Relaxed surfaces of PbMg15Sb8N24 (P1)

Miller indices refer to the conventional cell with roughly a = 8.0 Å, b = 10.3 Å, c = 8.0 Å, alpha = 89.8°, beta = 95.6°, gamma = 90.1°. A slab's termination, or an adsorbate's site, needn't be the most stable one. Unless it was free, the lattice is the bulk crystal's, which may come from another functional.

A (10-1) slab (30 Mg, 48 N, 2 Pb and 16 Sb atoms), relaxed in r2SCAN with the first 36 atoms held:
96
Lattice="10.3441 0 0 -0.0225 10.8032 0 0 0 26.1821" pbc="T T F"
Mg 6.877 0.003 11.244
N 3.496 2.097 11.194
N 6.779 2.088 11.205
Sb 0.01 5.354 11.23
N 3.506 7.492 11.188
N 6.825 7.492 11.151
Sb 0.046 10.765 11.173
Mg 3.388 5.394 11.263
Mg 6.879 5.41 11.305
N 10.324 7.396 11.301
Mg 3.379 10.796 11.267
N 0.032 2.005 11.36
N 0.216 9.998 13.027
Mg 3.388 2.684 13.192
Mg 6.882 2.813 13.161
N 0.092 4.78 13.165
N 3.494 4.776 13.248
Mg 6.882 7.999 13.187
Mg 3.375 8.118 13.186
N 6.591 10.069 13.155
Sb 0.029 2.747 13.272
N 6.764 4.887 13.288
Sb 0.018 8 13.26
N 3.427 10.212 13.268
N 1.635 2.089 14.175
N 8.653 2.529 14.173
Mg 8.58 5.315 14.244
Mg 1.794 5.41 14.24
Sb 5.104 5.374 14.175
N 1.662 7.476 14.177
N 8.684 7.494 14.16
Mg 1.73 10.802 14.244
Sb 5.065 10.758 14.155
Pb 8.565 0.017 14.261
N 5.164 2.006 14.287
N 5.108 7.414 14.31
Sb 10.319 1.691 7.077
Sb 0.002 8.369 7.138
N 3.493 10.124 7.411
Mg 3.326 2.769 7.532
N 6.854 4.686 7.457
N 3.5 4.771 7.471
Mg 3.371 8.146 7.514
Mg 6.931 8.204 7.547
N 6.815 10.182 7.473
Mg 6.988 2.656 7.573
N -0.019 10.37 7.625
Pb 8.93 5.288 8.036
N 1.607 2.036 8.232
Sb 5.182 5.321 8.249
N 1.562 7.555 8.199
N 8.735 7.642 8.219
Sb 5.129 10.729 8.211
N 8.728 2.003 8.3
N 5.138 2.004 8.366
Mg 1.855 5.526 8.361
N 5.167 7.381 8.359
Mg 1.859 10.77 8.39
Mg 8.474 10.736 8.478
Mg 1.716 2.703 10.172
Mg 8.609 2.653 10.24
N 5.16 4.715 10.233
Mg 1.717 8.091 10.217
Mg 8.601 8.102 10.248
N 5.127 10.118 10.218
Sb 5.139 2.676 10.319
N 1.638 4.807 10.298
Sb 5.157 8.084 10.321
N 8.671 4.763 10.408
N 1.688 10.161 10.356
N 8.661 10.186 10.49
Mg 1.933 2.867 16.066
N 5.141 4.674 16.139
Mg 1.829 8.045 16.096
Mg 8.493 7.958 16.128
N 5.115 10.111 16.117
Mg 8.413 2.968 16.202
Sb 5.158 2.603 16.278
N 1.559 4.854 16.269
N 8.718 4.964 16.323
Sb 5.118 8.031 16.296
N 1.554 10.142 16.253
N 8.664 10.106 16.376
Mg 3.306 0.047 16.948
Mg 6.919 0.019 17.023
N 3.473 2.043 17.043
N 6.85 2.025 17.029
Mg 3.345 5.475 16.994
Mg 6.904 5.535 16.986
N 0.002 7.669 16.975
N 3.474 7.454 17.103
N 6.784 7.509 17.1
Sb 0.005 5.621 17.415
Sb 0.026 9.703 17.496
N 9.706 2.322 18.15
N 9.912 2.149 19.211

A (101) slab (30 Mg, 48 N, 2 Pb and 16 Sb atoms), relaxed in r2SCAN with the first 48 atoms held:
96
Lattice="10.3441 0 0 -0.0205 11.8907 0 0 0 23.4401" pbc="T T F"
Mg 3.41 1.999 10.032
Mg 6.9 2.041 10.016
Sb 5.126 4.911 10.05
Mg 1.816 4.976 10.014
Mg 3.401 7.948 10.031
Mg 6.877 7.925 10.021
Mg 1.753 10.925 10.024
Pb 8.565 10.942 10.006
Sb 0.032 1.966 10.072
Mg 8.602 4.979 10.109
Sb 0.069 7.854 10.062
Sb 5.088 10.836 10.068
N 6.785 4.024 10.537
N 8.694 7.047 10.534
N 1.655 1.024 10.631
N 0.113 3.901 10.645
N 3.516 3.984 10.649
N 1.691 6.931 10.634
N 3.449 9.949 10.614
N 5.171 0.891 10.709
N 5.148 6.837 10.723
N 8.668 1.336 10.783
N 0.238 9.708 10.829
N 6.614 9.837 10.757
Mg 6.903 3.898 12.612
Mg 8.594 6.955 12.618
Mg 1.778 0.954 12.727
Mg 3.41 3.929 12.741
Sb 0.051 4.009 12.677
Mg 1.773 6.902 12.73
Mg 3.397 9.868 12.709
Sb 5.163 1.037 12.761
Mg 8.606 1.011 12.84
Sb 5.178 6.974 12.769
Sb 0.041 9.943 12.826
Mg 6.904 9.87 12.827
N 8.675 4.911 12.895
N 3.517 1.931 13.329
N 6.801 1.942 13.337
N 1.657 4.912 13.335
N 6.848 7.833 13.335
N 3.529 7.871 13.335
N 8.706 10.842 13.332
N 1.685 10.86 13.35
N 0.053 2.097 13.421
N 5.186 5.025 13.418
N 0.003 7.984 13.431
N 5.131 10.993 13.412
Sb 0.062 9.879 7.013
Sb 5.179 1.005 7.077
Sb 10.328 3.994 7.094
Sb 5.156 6.946 7.062
Mg 8.582 1.022 7.538
Mg 6.865 9.834 7.557
Mg 1.775 0.957 7.732
Mg 3.403 3.907 7.689
Mg 1.788 6.875 7.701
Mg 3.383 9.857 7.74
N 8.678 10.84 7.696
Mg 6.95 3.944 7.835
Mg 8.566 6.894 7.85
N 3.557 1.898 7.925
N 6.812 1.901 7.917
N 1.637 4.876 7.897
N 3.542 7.859 7.92
N 6.779 7.866 7.918
N 1.595 10.83 7.915
N 10.336 2.019 8.029
N 8.74 4.886 7.986
N 5.147 5.027 8.008
N 0.025 8.015 8.017
N 5.166 10.95 8.028
Sb 0.013 2.013 15.488
Mg 3.453 1.998 15.498
Mg 6.881 1.984 15.486
Mg 1.745 4.969 15.477
Sb 5.158 4.996 15.476
Pb 8.613 4.981 15.515
Mg 3.455 7.941 15.497
Sb 0.032 7.964 15.498
Mg 6.886 7.959 15.484
Mg 1.712 10.932 15.521
Sb 5.145 10.93 15.48
Mg 8.614 10.929 15.507
N 8.675 1.064 15.674
N 6.833 9.973 15.683
N 5.169 0.959 15.843
N 1.674 1.062 15.799
N 3.514 4.007 15.771
N 5.185 6.908 15.842
N 1.681 6.974 15.776
N -0.016 9.88 15.821
N 3.482 9.957 15.79
N 6.797 3.978 15.927
N 8.671 7.055 15.933
N 0.046 3.928 15.998
